Relaxed structures: P63/mmc TaS2(0001) on Cmcm BaPdS2(110)

4 cells of TaS2(0001) on 1 of BaPdS2(110), with [1-100] along [001]; the film is strained by −2.6% and −4.9% in the plane and +2.8% along its normal. The learned potential PET-MAD placed the film on the substrate, for up to three pairs of terminations. DFT then relaxed up to 6 Å on each side of the interface, with the rest of the substrate held and the rest of the film rigid, and the same atoms of each slab alone.

The interface (8 Ba, 8 Pd, 32 S and 8 Ta atoms), relaxed in r2SCAN+rVV10:
56
Lattice="5.6048 0 0 0 6.3187 0 0 0 48" pbc="T T F"
S 4.204 4.353 7.448
Ba 4.206 1.13 7.658
S 1.404 6.271 8.479
Pd 0.011 4.503 9.324
Pd 2.798 4.508 9.328
S 4.206 2.796 10.196
S 1.402 4.587 11.276
Ba 1.404 1.384 11.38
Ba 4.204 4.122 13.084
S 4.204 0.945 13.174
S 1.401 2.681 14.277
Pd 0 0.95 15.084
Pd 2.802 0.95 15.084
S 4.204 5.538 15.89
S 1.401 0.955 16.993
Ba 1.401 4.097 17.083
Ba 4.204 0.487 18.805
S 4.204 3.629 18.895
S 1.401 5.365 19.997
Pd 0 3.634 20.804
Pd 2.802 3.634 20.804
S 4.204 1.904 21.611
S 1.401 3.639 22.713
Ba 1.401 0.463 22.804
S 4.2 6.248 24.517
Ba 4.21 3.132 24.577
S 1.408 1.757 25.716
Pd 2.808 6.305 26.494
Pd 5.601 6.306 26.484
S 4.216 4.605 27.38
S 1.388 0.054 28.311
Ba 1.469 3.282 28.504
S 5.288 0.112 31.201
S 2.49 1.697 31.223
S 5.263 3.272 31.208
S 2.491 4.849 31.228
Ta 1.546 0.112 32.812
Ta 4.363 1.662 32.819
Ta 1.506 3.275 32.823
Ta 4.364 4.885 32.819
S 5.296 0.114 34.419
S 2.485 1.7 34.388
S 5.27 3.273 34.402
S 2.486 4.847 34.392
S 3.457 0.111 37.351
S 0.654 1.691 37.351
S 3.457 3.27 37.351
S 0.654 4.85 37.351
Ta 1.596 0.111 38.938
Ta 4.398 1.69 38.938
Ta 1.596 3.27 38.938
Ta 4.398 4.85 38.938
S 3.457 0.111 40.537
S 0.655 1.69 40.537
S 3.457 3.27 40.537
S 0.655 4.85 40.537

The slab of Cmcm BaPdS2(110) alone (8 Ba, 8 Pd and 16 S atoms), relaxed in r2SCAN+rVV10:
32
Lattice="5.6048 0 0 0 6.3187 0 0 0 34.56" pbc="T T F"
S 4.204 4.353 6.785
Ba 4.206 1.13 6.994
S 1.404 6.271 7.815
Pd 0.011 4.503 8.661
Pd 2.798 4.508 8.665
S 4.206 2.796 9.533
S 1.402 4.587 10.613
Ba 1.404 1.384 10.716
Ba 4.204 4.122 12.421
S 4.204 0.945 12.511
S 1.401 2.681 13.614
Pd 0 0.95 14.42
Pd 2.802 0.95 14.42
S 4.204 5.538 15.227
S 1.401 0.955 16.33
Ba 1.401 4.097 16.42
Ba 4.204 0.487 18.141
S 4.204 3.629 18.231
S 1.401 5.365 19.334
Pd 0 3.634 20.141
Pd 2.802 3.634 20.141
S 4.204 1.904 20.947
S 1.401 3.639 22.05
Ba 1.401 0.463 22.14
Ba 4.203 3.198 23.854
S 4.203 0.001 23.963
S 1.4 1.769 25.022
Pd 2.808 0.071 25.903
Pd 5.598 0.07 25.902
S 4.202 4.634 26.757
Ba 1.4 3.438 27.547
S 1.4 0.215 27.767

The strained slab of P63/mmc TaS2(0001) alone (16 S and 8 Ta atoms), relaxed in r2SCAN+rVV10:
24
Lattice="5.6048 0 0 0 6.3187 0 0 0 22.4" pbc="T T F"
S 5.285 0.119 6.53
S 2.482 1.699 6.529
S 5.285 3.278 6.529
S 2.482 4.858 6.529
Ta 1.548 0.119 8.125
Ta 4.35 1.7 8.125
Ta 1.548 3.279 8.126
Ta 4.35 4.858 8.126
S 5.287 0.119 9.714
S 2.485 1.699 9.714
S 5.288 3.279 9.714
S 2.485 4.858 9.714
S 3.424 0.119 12.701
S 0.621 1.698 12.701
S 3.424 3.278 12.701
S 0.621 4.858 12.701
Ta 1.563 0.118 14.289
Ta 4.365 1.698 14.289
Ta 1.563 3.278 14.289
Ta 4.365 4.858 14.289
S 3.424 0.118 15.887
S 0.622 1.698 15.887
S 3.424 3.278 15.887
S 0.622 4.857 15.887
